Relaxed structures from a DFT study of HCHO adsorbed on Al/Ni-terminated NiAl(110)

They can include metastable forms and reference structures, such as a clean host or a free molecule. Learned potentials proposed many of the starting structures, and made any amorphous part.

A slab (Al32CH2Ni32O), relaxed in rev-vdW-DF2 with the first 32 atoms held:
68
Lattice="9.9787 0 0 -3.3262 9.408 0 0 0 22.5" pbc="T T F"
Ni 0 0 6
Al 2.495 0 6
Ni 4.989 0 6
Al 7.484 0 6
Al -0.832 2.352 6
Ni 1.663 2.352 6
Al 4.158 2.352 6
Ni 6.652 2.352 6
Ni -1.663 4.704 6
Al 0.832 4.704 6
Ni 3.326 4.704 6
Al 5.821 4.704 6
Al -2.495 7.056 6
Ni 0 7.056 6
Al 2.495 7.056 6
Ni 4.989 7.056 6
Al 0.832 1.176 8.037
Ni 3.326 1.176 8.037
Al 5.821 1.176 8.037
Ni 8.316 1.176 8.037
Ni 0 3.528 8.037
Al 2.495 3.528 8.037
Ni 4.989 3.528 8.037
Al 7.484 3.528 8.037
Al -0.832 5.88 8.037
Ni 1.663 5.88 8.037
Al 4.158 5.88 8.037
Ni 6.653 5.88 8.037
Ni -1.663 8.232 8.037
Al 0.832 8.232 8.037
Ni 3.326 8.232 8.037
Al 5.821 8.232 8.037
Al 7.486 0.013 10.041
Al 9.147 2.345 10.039
Ni -1.656 4.694 10.029
Al 7.487 7.044 10.04
Ni 0.005 7.051 10.036
Al 2.508 7.06 10.03
Ni 5 7.078 10.016
Ni 1.647 9.403 10.026
Ni 6.65 9.401 10.02
Al 4.157 2.349 10.102
Ni 1.702 2.357 10.103
Ni 6.636 2.371 10.051
Al 0.823 4.702 10.051
Ni 3.318 4.681 10.09
Al 5.82 4.713 10.068
Al -0.841 9.395 10.05
Ni 1.68 5.92 11.948
Ni 8.319 1.18 11.982
Ni -0.032 3.496 11.97
Ni 5.057 3.588 12.033
Ni 6.674 5.915 11.986
Ni -1.689 8.173 11.967
Ni 3.34 8.246 11.958
Ni 3.393 1.029 12.063
Al 0.828 1.144 12.116
Al 5.853 1.149 12.104
Al 4.182 5.949 12.12
Al 7.487 3.542 12.179
Al 2.393 3.619 12.218
Al -0.816 5.857 12.175
Al 0.845 8.195 12.162
Al 5.824 8.245 12.175
O 3.561 3.235 13.557
C 3.549 1.843 13.887
H 2.664 1.594 14.495
H 4.45 1.596 14.47

A slab (Al32CH2Ni32O), relaxed in rev-vdW-DF2 with the first 32 atoms held:
68
Lattice="9.9787 0 0 -3.3262 9.408 0 0 0 22.5" pbc="T T F"
Ni 0 0 6
Al 2.495 0 6
Ni 4.989 0 6
Al 7.484 0 6
Al -0.832 2.352 6
Ni 1.663 2.352 6
Al 4.158 2.352 6
Ni 6.652 2.352 6
Ni -1.663 4.704 6
Al 0.832 4.704 6
Ni 3.326 4.704 6
Al 5.821 4.704 6
Al -2.495 7.056 6
Ni 0 7.056 6
Al 2.495 7.056 6
Ni 4.989 7.056 6
Al 0.832 1.176 8.037
Ni 3.326 1.176 8.037
Al 5.821 1.176 8.037
Ni 8.316 1.176 8.037
Ni 0 3.528 8.037
Al 2.495 3.528 8.037
Ni 4.989 3.528 8.037
Al 7.484 3.528 8.037
Al -0.832 5.88 8.037
Ni 1.663 5.88 8.037
Al 4.158 5.88 8.037
Ni 6.653 5.88 8.037
Ni -1.663 8.232 8.037
Al 0.832 8.232 8.037
Ni 3.326 8.232 8.037
Al 5.821 8.232 8.037
Al 2.497 -0.001 10.027
Ni 4.988 0 10.019
Ni 1.624 2.339 10.049
Al 4.127 2.36 10.049
Ni 6.62 2.375 10.021
Ni -1.663 4.705 10.019
Al 0.832 4.701 10.049
Ni 3.317 4.711 10.045
Al 5.803 4.731 10.049
Ni 0.022 7.041 10.012
Al -2.493 7.054 10.027
Al 2.498 7.057 10.049
Ni 4.989 7.098 10.049
Ni -0.001 0.001 10.094
Al 7.489 0.034 10.091
Al 9.117 2.336 10.09
Ni -1.583 8.176 11.887
Ni 3.274 1.166 11.97
Ni 0.001 3.549 11.965
Ni 4.932 3.569 11.96
Ni 1.663 5.88 11.979
Ni 6.645 5.933 11.97
Ni 3.307 8.224 11.965
Al 5.701 1.207 12.145
Ni 8.045 1.369 12.093
Al 7.415 3.632 12.145
Al 0.829 1.133 12.231
Al 2.463 3.524 12.182
Al -0.828 5.874 12.167
Al 4.151 5.911 12.182
Al 0.839 8.23 12.167
Al 5.86 8.25 12.232
O 9.759 0.156 13.53
C 8.609 0.972 13.918
H 7.914 0.359 14.507
H 8.957 1.831 14.506

A slab (Al32CH2Ni32O), relaxed in rev-vdW-DF2 with the first 32 atoms held:
68
Lattice="9.9787 0 0 -3.3262 9.408 0 0 0 22.5" pbc="T T F"
Ni 0 0 6
Al 2.495 0 6
Ni 4.989 0 6
Al 7.484 0 6
Al -0.832 2.352 6
Ni 1.663 2.352 6
Al 4.158 2.352 6
Ni 6.652 2.352 6
Ni -1.663 4.704 6
Al 0.832 4.704 6
Ni 3.326 4.704 6
Al 5.821 4.704 6
Al -2.495 7.056 6
Ni 0 7.056 6
Al 2.495 7.056 6
Ni 4.989 7.056 6
Al 0.832 1.176 8.037
Ni 3.326 1.176 8.037
Al 5.821 1.176 8.037
Ni 8.316 1.176 8.037
Ni 0 3.528 8.037
Al 2.495 3.528 8.037
Ni 4.989 3.528 8.037
Al 7.484 3.528 8.037
Al -0.832 5.88 8.037
Ni 1.663 5.88 8.037
Al 4.158 5.88 8.037
Ni 6.653 5.88 8.037
Ni -1.663 8.232 8.037
Al 0.832 8.232 8.037
Ni 3.326 8.232 8.037
Al 5.821 8.232 8.037
Al 2.484 0.005 10.042
Ni 4.979 0.028 10.024
Al 7.479 0.001 10.032
Al 9.125 2.315 10.029
Al 4.151 2.373 10.043
Ni 6.626 2.356 10.017
Al -2.484 7.032 10.037
Ni 0.009 7.073 10.024
Al 2.512 7.084 10.033
Ni 5.012 7.054 10.014
Ni 6.649 9.369 10.013
Ni 1.66 2.376 10.09
Ni -1.626 4.686 10.09
Al 0.832 4.711 10.137
Ni 3.279 4.715 10.116
Al 5.822 4.709 10.057
Ni 8.278 1.105 11.976
Ni 3.307 1.206 11.953
Ni -0.148 3.3 12.004
Ni 4.982 3.548 11.983
Ni 6.704 5.876 11.99
Ni -1.662 8.181 11.955
Ni 3.347 8.291 11.969
Al 0.819 1.063 12.124
Al -0.752 5.889 12.148
Al 4.195 5.921 12.141
Ni 1.697 6.139 12.057
Al 0.817 8.338 12.149
Al 5.804 1.203 12.178
Al 2.527 3.507 12.235
Al 7.447 3.497 12.169
Al 5.824 8.204 12.177
O 1.215 3.833 13.476
C 0.936 5.22 13.707
H -0.027 5.285 14.263
H 1.678 5.678 14.388

A slab (Al32CH2Ni32O), relaxed in rev-vdW-DF2 with the first 32 atoms held:
68
Lattice="9.9787 0 0 -3.3262 9.408 0 0 0 22.5" pbc="T T F"
Ni 0 0 6
Al 2.495 0 6
Ni 4.989 0 6
Al 7.484 0 6
Al -0.832 2.352 6
Ni 1.663 2.352 6
Al 4.158 2.352 6
Ni 6.652 2.352 6
Ni -1.663 4.704 6
Al 0.832 4.704 6
Ni 3.326 4.704 6
Al 5.821 4.704 6
Al -2.495 7.056 6
Ni 0 7.056 6
Al 2.495 7.056 6
Ni 4.989 7.056 6
Al 0.832 1.176 8.037
Ni 3.326 1.176 8.037
Al 5.821 1.176 8.037
Ni 8.316 1.176 8.037
Ni 0 3.528 8.037
Al 2.495 3.528 8.037
Ni 4.989 3.528 8.037
Al 7.484 3.528 8.037
Al -0.832 5.88 8.037
Ni 1.663 5.88 8.037
Al 4.158 5.88 8.037
Ni 6.653 5.88 8.037
Ni -1.663 8.232 8.037
Al 0.832 8.232 8.037
Ni 3.326 8.232 8.037
Al 5.821 8.232 8.037
Ni 4.99 0 10.019
Al 7.486 0.016 10.035
Al 9.137 2.338 10.035
Ni 6.652 2.356 10.022
Al 5.825 4.716 10.033
Ni 8.311 4.697 10.018
Al 2.509 7.058 10.043
Ni 4.99 7.075 10.027
Al -0.843 9.394 10.035
Ni 6.653 9.397 10.025
Al 4.156 2.348 10.056
Ni 1.655 2.359 10.071
Al 0.846 4.708 10.122
Ni 3.321 4.682 10.099
Al -2.485 7.049 10.051
Ni 0.035 7.04 10.061
Ni 3.296 1.133 11.944
Ni 5.022 3.561 11.927
Ni 3.34 8.308 11.945
Ni 8.296 1.172 11.977
Ni -0.08 3.45 11.952
Ni 6.64 5.885 11.977
Ni -1.672 8.216 11.976
Al -0.842 5.859 12.131
Al 4.162 5.92 12.134
Ni 1.703 6.023 12.062
Al 0.817 8.277 12.143
Al 0.807 1.138 12.17
Al 5.795 1.206 12.157
Al 7.466 3.529 12.175
Al 5.815 8.236 12.172
Al 2.49 3.434 12.274
O 2.498 4.082 13.936
C 2.537 5.468 13.858
H 3.489 5.869 14.292
H 1.73 5.969 14.424

A slab (Al32CH2Ni32O), relaxed in rev-vdW-DF2 with the first 32 atoms held:
68
Lattice="9.9787 0 0 -3.3262 9.408 0 0 0 22.5" pbc="T T F"
Ni 0 0 6
Al 2.495 0 6
Ni 4.989 0 6
Al 7.484 0 6
Al -0.832 2.352 6
Ni 1.663 2.352 6
Al 4.158 2.352 6
Ni 6.652 2.352 6
Ni -1.663 4.704 6
Al 0.832 4.704 6
Ni 3.326 4.704 6
Al 5.821 4.704 6
Al -2.495 7.056 6
Ni 0 7.056 6
Al 2.495 7.056 6
Ni 4.989 7.056 6
Al 0.832 1.176 8.037
Ni 3.326 1.176 8.037
Al 5.821 1.176 8.037
Ni 8.316 1.176 8.037
Ni 0 3.528 8.037
Al 2.495 3.528 8.037
Ni 4.989 3.528 8.037
Al 7.484 3.528 8.037
Al -0.832 5.88 8.037
Ni 1.663 5.88 8.037
Al 4.158 5.88 8.037
Ni 6.653 5.88 8.037
Ni -1.663 8.232 8.037
Al 0.832 8.232 8.037
Ni 3.326 8.232 8.037
Al 5.821 8.232 8.037
Al 7.488 0.012 10.035
Al -0.829 2.348 10.047
Al 0.821 4.686 10.03
Ni 3.33 4.708 10.007
Al 5.832 4.728 10.015
Ni 8.315 4.691 10.023
Al 7.479 7.047 10.031
Ni 4.997 7.058 10.016
Ni 6.647 9.403 10.015
Al 2.51 0 10.109
Ni 1.683 2.334 10.064
Al 4.166 2.35 10.065
Ni 6.637 2.362 10.059
Ni -0.004 7.062 10.065
Al 2.489 7.055 10.054
Ni 1.667 9.4 10.127
Ni 5.028 3.651 11.912
Ni 1.637 5.819 11.937
Ni 3.371 8.247 11.918
Ni 8.322 1.184 11.974
Ni 3.256 1.312 12.029
Ni -0.013 3.515 11.974
Ni 6.641 5.887 11.968
Ni -1.732 8.16 11.951
Al 0.809 1.155 12.149
Al 2.481 3.58 12.138
Al 5.871 1.206 12.233
Al 7.485 3.538 12.179
Al -0.857 5.841 12.159
Al 4.135 5.911 12.15
Al 5.807 8.236 12.172
Al 0.815 8.105 12.278
O 4.578 1.034 13.525
C 1.041 9.089 14.045
H 1.908 8.786 14.654
H 0.141 9.105 14.678
